Relaxed structures from a DFT study of Fe on Ga's site at the threading edge (a-type) dislocation in GaN (P63mc)

They can include metastable forms and reference structures, such as a clean host or a free molecule. Learned potentials proposed many of the starting structures, and made any amorphous part.

The defect in the dipole's cell (FeGa339N340, net moment 5 μB), relaxed in r2SCAN:
680
Lattice="27.1054 0 -0.0001 1.511 27.6512 -0.0001 0 0 10.3674" pbc="T T T"
Ga 16.187 1.613 0
Ga 19.521 1.551 0
Ga 22.861 1.603 0
Ga 12.819 1.769 0
Ga 26.249 1.755 0
Ga 2.556 1.935 0
Ga 9.426 1.947 0
Ga 4.121 4.735 0.001
Ga 7.867 4.753 0.001
Ga 19.522 7.014 -0.001
Ga 17.974 9.809 0.002
Ga 21.074 9.774 0.002
Ga 14.911 9.945 0.001
Ga 24.165 9.852 0.002
Ga 27.194 10.046 0.001
Ga 11.896 10.132 0.001
Ga 19.519 12.546 0.002
Ga 22.579 12.567 0.002
Ga 16.497 12.695 0.001
Ga 25.588 12.767 0
Ga 13.502 12.897 0.001
Ga 1.444 13.058 -0.001
Ga 10.527 13.124 0
Ga 4.452 13.266 -0.001
Ga 7.514 13.286 0
Ga 21.038 15.261 0
Ga 18.053 15.425 0
Ga 24.019 15.468 0
Ga 15.079 15.665 0.001
Ga 26.98 15.768 0
Ga 12.081 15.864 0.003
Ga 2.895 15.973 0.002
Ga 9.047 16.015 0.003
Ga 5.969 16.056 0.002
Ga 16.732 18.415 0.005
Ga 25.329 18.476 0.004
Ga 13.701 18.605 0.004
Ga 1.271 18.683 0.003
Ga 10.624 18.747 0.003
Ga 4.377 18.795 0.003
Ga 7.507 18.815 0.003
Ga 18.837 21.111 0
Ga 12.337 21.447 0
Ga 2.656 21.488 -0.001
Ga 9.117 21.542 0
Ga 5.892 21.557 0
Ga 17.51 23.893 0.002
Ga 24.561 23.911 0.001
Ga 14.137 24.077 0
Ga 27.954 24.101 0
Ga 4.199 24.243 -0.001
Ga 10.806 24.227 0
Ga 7.506 24.285 0
Ga 19.34 26.492 0.003
Ga 22.725 26.494 0.003
Ga 15.938 26.662 0.002
Ga 26.143 26.666 0.002
Ga 2.444 26.843 0.001
Ga 12.552 26.839 0.001
Ga 5.835 26.994 -0.001
Ga 9.175 26.992 -0.001
N 17.977 9.817 1.947
N 21.077 9.78 1.946
N 24.17 9.86 1.945
N 14.906 9.956 1.948
N 11.878 10.146 1.946
N 27.211 10.055 1.943
N 3.035 10.377 1.924
N 8.943 10.419 1.925
N 5.988 10.65 1.901
N 19.526 12.562 1.938
N 22.573 12.584 1.937
N 16.503 12.707 1.942
N 25.581 12.777 1.94
N 13.509 12.917 1.946
N 1.436 13.068 1.938
N 10.533 13.137 1.939
N 4.438 13.294 1.93
N 7.526 13.315 1.931
N 21.037 15.296 1.92
N 18.047 15.431 1.933
N 24.022 15.474 1.931
N 15.083 15.686 1.945
N 26.974 15.784 1.941
N 12.087 15.881 1.944
N 2.886 15.991 1.94
N 9.058 16.032 1.942
N 5.97 16.069 1.941
N 19.572 18.112 1.91
N 22.487 18.13 1.909
N 16.691 18.441 1.942
N 25.365 18.498 1.94
N 13.684 18.622 1.946
N 1.286 18.696 1.944
N 4.383 18.802 1.946
N 7.51 18.821 1.947
N 10.622 18.758 1.947
N 18.584 21.154 1.93
N 23.469 21.175 1.929
N 15.489 21.3 1.95
N 26.582 21.342 1.948
N 19.521 1.531 1.965
N 16.192 1.588 1.966
N 22.858 1.575 1.966
N 12.817 1.747 1.965
N 26.251 1.727 1.965
N 2.56 1.911 1.967
N 9.421 1.926 1.968
N 5.995 2.088 1.974
N 17.882 4.279 1.961
N 21.165 4.264 1.96
N 24.473 4.336 1.961
N 14.586 4.372 1.962
N 0.731 4.495 1.964
N 11.242 4.536 1.965
N 4.168 4.707 1.972
N 7.818 4.726 1.973
N 19.524 7.01 1.954
N 22.733 7.031 1.954
N 16.323 7.075 1.955
N 25.955 7.145 1.955
N 13.121 7.213 1.957
N 2.093 7.361 1.953
N 9.892 7.413 1.954
N 5.211 7.796 1.952
N 6.78 7.807 1.952
N 12.314 21.448 1.953
N 2.68 21.484 1.952
N 9.113 21.538 1.954
N 5.899 21.551 1.953
N 21.031 23.645 1.977
N 17.505 23.887 1.969
N 24.565 23.902 1.968
N 14.133 24.063 1.962
N 27.959 24.082 1.961
N 4.2 24.224 1.96
N 10.807 24.211 1.961
N 7.507 24.269 1.961
N 19.349 26.462 1.973
N 22.716 26.462 1.972
N 15.938 26.638 1.967
N 26.143 26.638 1.966
N 2.444 26.815 1.964
N 12.553 26.815 1.965
N 5.831 26.968 1.966
N 9.179 26.968 1.967
Ga 19.915 19.938 2.494
Ga 22.142 19.955 2.493
Ga 17.849 0.674 2.593
Ga 21.193 0.673 2.593
Ga 14.47 0.828 2.593
Ga 24.587 0.825 2.593
Ga 0.889 1.001 2.594
Ga 11.084 1.004 2.594
Ga 4.308 1.171 2.591
Ga 7.68 1.173 2.591
Ga 16.217 3.438 2.593
Ga 19.52 3.38 2.593
Ga 22.831 3.423 2.592
Ga 12.881 3.589 2.593
Ga 26.186 3.566 2.593
Ga 2.483 3.751 2.597
Ga 9.499 3.769 2.597
Ga 5.995 3.967 2.597
Ga 17.908 6.123 2.593
Ga 21.135 6.107 2.593
Ga 14.686 6.217 2.592
Ga 24.374 6.177 2.592
Ga 0.529 6.332 2.591
Ga 11.449 6.378 2.591
Ga 3.818 6.532 2.592
Ga 8.175 6.553 2.594
Ga 19.52 8.849 2.595
Ga 16.402 8.917 2.596
Ga 22.65 8.869 2.595
Ga 25.757 8.981 2.596
Ga 13.324 9.058 2.596
Ga 1.7 9.187 2.597
Ga 10.291 9.247 2.597
Ga 4.611 9.553 2.59
Ga 7.378 9.57 2.59
Ga 17.979 11.649 2.595
Ga 21.057 11.609 2.594
Ga 24.131 11.691 2.594
Ga 14.945 11.8 2.595
Ga 27.152 11.897 2.592
Ga 11.946 11.998 2.593
Ga 3.007 12.198 2.592
Ga 8.973 12.241 2.592
Ga 5.988 12.406 2.592
Ga 19.512 14.379 2.591
Ga 22.574 14.4 2.591
Ga 16.499 14.54 2.592
Ga 25.582 14.608 2.591
Ga 13.524 14.765 2.592
Ga 1.438 14.899 2.592
Ga 10.529 14.969 2.593
Ga 4.447 15.098 2.594
Ga 7.507 15.119 2.594
Ga 21.036 17.093 2.575
Ga 18.058 17.25 2.587
Ga 24.013 17.291 2.587
Ga 15.129 17.532 2.593
Ga 26.938 17.619 2.592
Ga 12.114 17.718 2.593
Ga 2.862 17.813 2.593
Ga 5.952 17.89 2.593
Ga 9.052 17.856 2.593
Ga 16.98 20.262 2.588
Ga 25.084 20.313 2.587
Ga 1.119 20.518 2.587
Ga 13.857 20.453 2.587
Ga 4.308 20.629 2.589
Ga 10.691 20.588 2.589
Ga 7.504 20.65 2.59
Ga 19.148 22.914 2.589
Ga 22.916 22.933 2.589
Ga 15.757 23.119 2.586
Ga 26.322 23.157 2.586
Ga 2.564 23.312 2.588
Ga 12.431 23.279 2.588
Ga 5.865 23.384 2.589
Ga 9.144 23.372 2.589
Ga 21.032 25.549 2.587
Ga 17.596 25.719 2.592
Ga 24.475 25.732 2.592
Ga 14.204 25.897 2.591
Ga 27.887 25.912 2.591
Ga 4.168 26.063 2.591
Ga 7.506 26.112 2.59
Ga 10.836 26.053 2.591
N 17.912 6.127 4.546
N 21.128 6.113 4.546
N 14.71 6.217 4.545
N 24.349 6.182 4.545
N 0.448 6.324 4.541
N 11.534 6.364 4.542
N 3.562 6.49 4.522
N 8.438 6.51 4.523
N 19.516 8.843 4.539
N 16.403 8.906 4.539
N 22.643 8.863 4.538
N 13.341 9.042 4.538
N 25.741 8.969 4.536
N 1.662 9.167 4.532
N 10.333 9.223 4.534
N 4.539 9.538 4.502
N 7.453 9.555 4.503
N 17.969 11.632 4.534
N 21.056 11.595 4.533
N 24.14 11.674 4.532
N 14.939 11.783 4.536
N 27.158 11.882 4.533
N 11.943 11.977 4.537
N 3.004 12.192 4.524
N 8.979 12.234 4.525
N 5.989 12.371 4.512
N 19.5 14.35 4.523
N 22.588 14.372 4.522
N 16.493 14.527 4.531
N 25.59 14.597 4.529
N 13.517 14.746 4.537
N 1.444 14.889 4.531
N 10.523 14.957 4.534
N 4.453 15.082 4.528
N 7.5 15.103 4.529
N 21.038 17.016 4.493
N 18.083 17.246 4.517
N 23.991 17.29 4.516
N 15.147 17.517 4.538
N 26.921 17.61 4.535
N 12.119 17.708 4.54
N 2.857 17.805 4.537
N 9.049 17.847 4.538
N 5.949 17.884 4.537
N 20.245 19.859 4.543
N 21.815 19.871 4.542
N 17.132 20.251 4.545
N 24.936 20.305 4.543
N 13.904 20.45 4.548
N 28.179 20.52 4.546
N 4.294 20.633 4.545
N 10.703 20.589 4.546
N 7.502 20.654 4.545
N 17.846 0.697 4.561
N 21.196 0.698 4.56
N 14.471 0.851 4.557
N 24.585 0.853 4.557
N 0.887 1.03 4.558
N 11.085 1.028 4.558
N 4.313 1.204 4.562
N 7.675 1.204 4.562
N 19.519 3.396 4.554
N 22.829 3.442 4.553
N 16.218 3.454 4.554
N 12.889 3.603 4.554
N 26.177 3.585 4.553
N 2.47 3.766 4.561
N 9.513 3.78 4.561
N 5.996 4.027 4.574
N 19.205 22.94 4.563
N 22.862 22.96 4.562
N 15.78 23.129 4.556
N 26.3 23.17 4.554
N 2.556 23.33 4.552
N 12.438 23.293 4.553
N 5.863 23.4 4.551
N 9.144 23.386 4.551
N 21.032 25.579 4.568
N 17.603 25.741 4.56
N 24.469 25.757 4.559
N 14.207 25.919 4.557
N 27.884 25.94 4.556
N 4.17 26.091 4.556
N 7.505 26.133 4.555
N 10.833 26.077 4.557
Ga 4.885 7.714 5.086
Ga 7.111 7.73 5.088
Ga 16.189 1.613 5.184
Ga 19.521 1.553 5.184
Ga 22.86 1.603 5.184
Ga 12.819 1.769 5.184
Ga 26.248 1.754 5.184
Ga 2.555 1.935 5.183
Ga 9.427 1.946 5.183
Ga 5.995 2.121 5.181
Ga 17.882 4.292 5.182
Ga 21.162 4.28 5.182
Ga 14.592 4.386 5.181
Ga 24.466 4.354 5.181
Ga 0.711 4.509 5.178
Ga 11.263 4.545 5.178
Ga 4.121 4.735 5.185
Ga 7.867 4.753 5.185
Ga 19.522 7.014 5.183
Ga 22.72 7.036 5.182
Ga 16.334 7.076 5.182
Ga 25.91 7.146 5.18
Ga 13.167 7.211 5.179
Ga 1.946 7.352 5.18
Ga 10.043 7.401 5.18
Ga 17.974 9.808 5.186
Ga 21.074 9.774 5.185
Ga 14.911 9.945 5.185
Ga 24.165 9.852 5.186
Ga 27.194 10.046 5.185
Ga 11.896 10.132 5.185
Ga 3.012 10.376 5.179
Ga 8.969 10.416 5.18
Ga 5.99 10.575 5.168
Ga 19.519 12.546 5.186
Ga 22.579 12.567 5.186
Ga 16.497 12.695 5.185
Ga 25.588 12.767 5.184
Ga 13.502 12.898 5.184
Ga 1.444 13.058 5.183
Ga 10.527 13.125 5.184
Ga 4.452 13.266 5.183
Ga 7.514 13.286 5.183
Ga 21.038 15.26 5.184
Ga 18.053 15.424 5.184
Ga 24.019 15.468 5.184
Ga 15.08 15.666 5.185
Ga 26.98 15.768 5.184
Ga 12.081 15.864 5.186
Ga 2.895 15.974 5.186
Ga 9.047 16.015 5.186
Ga 5.969 16.056 5.185
Ga 19.648 18.096 5.181
Ga 22.415 18.113 5.181
Ga 16.734 18.417 5.188
Ga 25.327 18.478 5.188
Ga 13.702 18.606 5.187
Ga 1.27 18.684 5.187
Ga 10.624 18.747 5.187
Ga 4.377 18.796 5.186
Ga 7.507 18.816 5.186
Ga 18.849 21.112 5.184
Ga 23.21 21.134 5.182
Ga 15.575 21.287 5.183
Ga 26.5 21.333 5.182
Ga 12.339 21.447 5.183
Ga 2.654 21.488 5.183
Ga 9.118 21.542 5.184
Ga 5.892 21.557 5.184
Ga 21.032 23.698 5.189
Ga 17.523 23.897 5.187
Ga 24.549 23.916 5.187
Ga 14.142 24.077 5.184
Ga 27.95 24.101 5.183
Ga 4.197 24.243 5.183
Ga 10.808 24.227 5.183
Ga 7.506 24.284 5.183
Ga 19.345 26.492 5.184
Ga 22.72 26.494 5.184
Ga 15.939 26.662 5.186
Ga 26.141 26.666 5.186
Ga 2.443 26.842 5.184
Ga 12.553 26.839 5.184
Ga 5.835 26.993 5.183
Ga 9.176 26.992 5.183
N 19.521 1.53 7.15
N 22.858 1.574 7.15
N 12.817 1.747 7.149
N 26.251 1.727 7.148
N 17.882 4.278 7.144
N 21.164 4.264 7.144
N 24.473 4.335 7.145
N 14.586 4.372 7.146
N 0.731 4.495 7.147
N 11.242 4.536 7.148
N 19.524 7.01 7.138
N 22.733 7.031 7.138
N 16.323 7.075 7.139
N 25.955 7.145 7.138
N 13.121 7.213 7.14
N 2.093 7.361 7.136
N 9.892 7.413 7.138
N 5.211 7.796 7.135
N 6.78 7.807 7.136
N 17.977 9.817 7.131
N 21.077 9.78 7.13
N 24.17 9.86 7.129
N 14.906 9.956 7.132
N 11.878 10.146 7.13
N 27.21 10.055 7.127
N 3.035 10.377 7.108
N 8.943 10.419 7.109
N 5.988 10.65 7.085
N 19.526 12.562 7.121
N 22.573 12.584 7.121
N 16.503 12.707 7.126
N 25.581 12.777 7.123
N 13.509 12.917 7.129
N 1.436 13.068 7.121
N 10.533 13.137 7.123
N 4.438 13.294 7.114
N 7.526 13.315 7.114
N 21.037 15.295 7.104
N 18.047 15.431 7.117
N 24.022 15.474 7.115
N 15.083 15.686 7.128
N 26.974 15.783 7.125
N 12.087 15.881 7.128
N 2.886 15.991 7.124
N 9.058 16.032 7.125
N 5.97 16.069 7.124
N 19.572 18.112 7.094
N 22.487 18.129 7.094
N 16.692 18.44 7.125
N 25.365 18.498 7.123
N 13.684 18.622 7.129
N 1.286 18.695 7.127
N 4.383 18.802 7.13
N 7.51 18.821 7.13
N 10.622 18.758 7.13
N 18.585 21.153 7.112
N 23.468 21.174 7.111
N 15.489 21.3 7.133
N 26.582 21.342 7.132
N 12.314 21.448 7.136
N 2.68 21.484 7.136
N 9.114 21.538 7.137
N 5.899 21.551 7.137
N 24.565 23.901 7.15
N 14.133 24.063 7.144
N 27.959 24.082 7.144
N 4.2 24.224 7.144
N 10.807 24.211 7.144
N 7.507 24.269 7.144
N 26.143 26.637 7.15
N 2.444 26.815 7.148
N 12.553 26.815 7.148
N 5.831 26.968 7.15
N 16.192 1.587 7.15
N 2.56 1.911 7.151
N 9.421 1.925 7.151
N 5.995 2.088 7.158
N 4.168 4.707 7.156
N 7.818 4.726 7.157
N 21.031 23.636 7.171
N 17.506 23.886 7.151
N 19.349 26.459 7.157
N 22.716 26.459 7.156
N 15.938 26.638 7.15
N 9.179 26.968 7.15
Ga 19.915 19.937 7.679
Ga 22.142 19.954 7.677
Ga 17.85 0.672 7.777
Ga 21.193 0.671 7.777
Ga 14.471 0.827 7.777
Ga 24.587 0.824 7.777
Ga 0.889 1.001 7.777
Ga 11.084 1.004 7.778
Ga 4.308 1.171 7.775
Ga 7.68 1.173 7.775
Ga 16.217 3.438 7.776
Ga 19.52 3.38 7.777
Ga 22.831 3.422 7.776
Ga 12.881 3.589 7.776
Ga 26.186 3.565 7.776
Ga 2.483 3.751 7.78
Ga 9.499 3.769 7.78
Ga 5.995 3.967 7.781
Ga 17.908 6.122 7.777
Ga 21.135 6.107 7.776
Ga 14.686 6.217 7.776
Ga 24.374 6.177 7.776
Ga 0.529 6.332 7.775
Ga 11.449 6.378 7.775
Ga 3.818 6.532 7.776
Ga 8.175 6.553 7.777
Ga 19.52 8.849 7.779
Ga 16.402 8.917 7.779
Ga 22.65 8.869 7.779
Ga 25.757 8.981 7.78
Ga 13.324 9.058 7.78
Ga 1.7 9.187 7.78
Ga 10.291 9.247 7.781
Ga 4.611 9.553 7.774
Ga 7.378 9.57 7.773
Ga 17.979 11.649 7.779
Ga 21.057 11.609 7.778
Ga 24.131 11.691 7.778
Ga 14.945 11.8 7.778
Ga 27.152 11.897 7.776
Ga 11.946 11.998 7.777
Ga 3.007 12.198 7.776
Ga 8.973 12.24 7.776
Ga 5.988 12.406 7.776
Ga 19.512 14.379 7.775
Ga 22.574 14.4 7.775
Ga 16.499 14.54 7.776
Ga 25.582 14.607 7.774
Ga 13.524 14.765 7.776
Ga 1.438 14.899 7.776
Ga 10.529 14.969 7.777
Ga 4.447 15.098 7.778
Ga 7.507 15.119 7.778
Ga 21.036 17.092 7.759
Ga 18.057 17.249 7.771
Ga 24.014 17.291 7.771
Ga 15.129 17.532 7.776
Ga 26.938 17.619 7.776
Ga 12.114 17.718 7.776
Ga 2.862 17.813 7.777
Ga 5.952 17.89 7.777
Ga 9.052 17.856 7.777
Ga 16.98 20.262 7.771
Ga 25.084 20.312 7.77
Ga 1.119 20.518 7.771
Ga 13.857 20.453 7.771
Ga 4.308 20.628 7.773
Ga 10.691 20.588 7.773
Ga 7.504 20.65 7.774
Ga 19.145 22.911 7.78
Ga 22.92 22.93 7.778
Ga 15.756 23.119 7.769
Ga 26.323 23.156 7.769
Ga 2.564 23.312 7.771
Ga 12.431 23.279 7.771
Ga 5.865 23.384 7.773
Ga 9.144 23.372 7.773
Ga 21.032 25.542 7.775
Ga 17.596 25.719 7.776
Ga 24.476 25.731 7.776
Ga 14.204 25.897 7.775
Ga 27.888 25.912 7.775
Ga 4.168 26.063 7.774
Ga 7.506 26.112 7.774
Ga 10.836 26.053 7.774
N 17.844 0.697 9.744
N 21.198 0.698 9.744
N 14.47 0.851 9.741
N 24.586 0.853 9.74
N 0.888 1.03 9.741
N 11.085 1.029 9.742
N 4.313 1.205 9.746
N 7.675 1.204 9.746
N 19.519 3.395 9.738
N 22.829 3.442 9.737
N 16.217 3.454 9.737
N 12.889 3.603 9.738
N 26.178 3.585 9.737
N 2.47 3.766 9.744
N 9.512 3.78 9.745
N 17.912 6.127 9.73
N 21.128 6.113 9.73
N 14.71 6.217 9.729
N 24.349 6.182 9.728
N 0.448 6.324 9.725
N 11.534 6.364 9.726
N 3.562 6.49 9.705
N 8.438 6.51 9.706
N 19.516 8.843 9.723
N 16.404 8.906 9.723
N 22.643 8.863 9.722
N 13.341 9.042 9.722
N 25.741 8.969 9.72
N 1.662 9.167 9.716
N 10.333 9.223 9.717
N 4.539 9.538 9.686
N 7.453 9.555 9.686
N 17.969 11.632 9.718
N 21.056 11.595 9.717
N 24.14 11.674 9.716
N 14.939 11.783 9.72
N 27.158 11.881 9.717
N 11.943 11.977 9.72
N 3.004 12.192 9.707
N 8.979 12.234 9.709
N 5.989 12.371 9.696
N 19.5 14.351 9.706
N 22.588 14.372 9.706
N 16.493 14.527 9.715
N 25.59 14.597 9.713
N 13.516 14.746 9.721
N 1.445 14.888 9.715
N 10.523 14.957 9.718
N 4.453 15.082 9.712
N 7.5 15.103 9.713
N 21.038 17.017 9.676
N 18.083 17.246 9.7
N 23.991 17.29 9.7
N 15.146 17.516 9.721
N 26.923 17.609 9.718
N 12.119 17.707 9.723
N 2.857 17.805 9.72
N 9.049 17.847 9.722
N 5.949 17.884 9.721
N 20.244 19.863 9.728
N 21.815 19.875 9.727
N 17.125 20.247 9.728
N 24.943 20.301 9.727
N 13.901 20.449 9.731
N 28.181 20.519 9.729
N 4.295 20.633 9.729
N 10.702 20.589 9.73
N 7.502 20.654 9.729
N 19.167 22.936 9.748
N 22.9 22.957 9.747
N 15.769 23.128 9.739
N 26.312 23.17 9.737
N 2.559 23.33 9.735
N 12.435 23.292 9.736
N 5.863 23.4 9.735
N 9.143 23.386 9.735
N 17.599 25.74 9.744
N 24.472 25.756 9.743
N 14.205 25.919 9.74
N 27.885 25.94 9.74
N 4.171 26.091 9.74
N 7.505 26.134 9.739
N 10.832 26.077 9.74
N 5.996 4.027 9.757
N 21.033 25.587 9.757
Ga 4.885 7.714 10.27
Ga 7.111 7.73 10.271
Ga 5.995 2.121 10.364
Ga 17.882 4.292 10.366
Ga 21.162 4.28 10.366
Ga 14.592 4.386 10.364
Ga 24.466 4.354 10.364
Ga 0.711 4.509 10.362
Ga 11.263 4.545 10.362
Ga 22.72 7.036 10.366
Ga 16.334 7.076 10.366
Ga 25.91 7.147 10.364
Ga 13.167 7.211 10.363
Ga 1.946 7.353 10.364
Ga 10.043 7.401 10.364
Ga 3.012 10.375 10.363
Ga 8.969 10.416 10.363
Ga 5.99 10.575 10.352
Ga 19.648 18.098 10.364
Ga 22.415 18.116 10.365
Ga 23.221 21.134 10.366
Ga 15.57 21.286 10.366
Ga 26.504 21.332 10.365
Fe 21.032 23.674 10.354
